Relaxed crystal structures

Ag3CoF6 (C2/m), relaxed in r2SCAN+U:
{"group": "C2/m", "cell": {"a": 5.846, "b": 10.219, "c": 5.049, "beta": 94.14}, "sites": [["Ag", "2a", 0, 0, 0], ["Ag", "4e", 0.25, 0.25, 0], ["Co", "2d", 0, 0.5, 0.5], ["F", "4i", 0.3189, 0, 0.8058], ["F", "8j", 0.2041, 0.371, 0.6574]]}

CoAuF6 (P-1), relaxed in r2SCAN+U:
{"group": "P-1", "cell": {"a": 5.957, "b": 5.747, "c": 5.389, "alpha": 55.4, "beta": 55.98, "gamma": 49.4}, "sites": [["Co", "1a", 0, 0, 0], ["Au", "1h", 0.5, 0.5, 0.5], ["F", "2i", 0.7343, 0.0958, 0.4186], ["F", "2i", 0.3956, 0.7484, 0.1085], ["F", "2i", 0.031, 0.351, 0.8153]]}

BiCoF6 (P-1), relaxed in r2SCAN+U:
{"group": "P-1", "cell": {"a": 5.203, "b": 5.254, "c": 10.304, "alpha": 75.59, "beta": 89.71, "gamma": 60.77}, "sites": [["Bi", "2i", 0.2342, 0.5176, 0.75], ["Co", "1a", 0, 0, 0], ["Co", "1f", 0.5, 0, 0.5], ["F", "2i", 0.0546, 0.2253, 0.1105], ["F", "2i", 0.1788, 0.3665, 0.3693], ["F", "2i", 0.223, 0.1091, 0.8637], ["F", "2i", 0.2242, 0.9425, 0.5966], ["F", "2i", 0.3453, 0.6573, 0.0944], ["F", "2i", 0.4941, 0.7607, 0.3848]]}

Tl3CoF6 (C2/m), relaxed in r2SCAN+U:
{"group": "C2/m", "cell": {"a": 10.327, "b": 6.03, "c": 6.723, "beta": 120.78}, "sites": [["Tl", "2a", 0, 0, 0], ["Tl", "4i", 0.2351, 0, 0.7164], ["Co", "2d", 0, 0.5, 0.5], ["F", "4i", 0.3094, 0, 0.2356], ["F", "8j", 0.0672, 0.269, 0.3669]]}

BiCoF6 (P42/mcm), relaxed in r2SCAN+U:
{"group": "P4_2/mcm", "cell": {"a": 4.932, "c": 8.363}, "sites": [["Bi", "2b", 0, 0, 0.25], ["Co", "2c", 0.5, 0.5, 0], ["F", "4i", 0.2122, 0.2122, 0], ["F", "8o", 0.2991, 0.2991, 0.3488]]}

CoSbF6 (P2), relaxed in r2SCAN+U:
{"group": "P2", "cell": {"a": 4.899, "b": 4.641, "c": 8.319, "beta": 92.9}, "sites": [["Co", "2e", 0.4785, 0, 0.2584], ["Sb", "1a", 0, 0.4463, 0], ["Sb", "1b", 0, 0.5117, 0.5], ["F", "2e", 0.1517, 0.2915, 0.2758], ["F", "2e", 0.1839, 0.7134, 0.6916], ["F", "2e", 0.2434, 0.7897, 0.0803], ["F", "2e", 0.2677, 0.2265, 0.5616], ["F", "2e", 0.2887, 0.7412, 0.4129], ["F", "2e", 0.3513, 0.2777, 0.875]]}
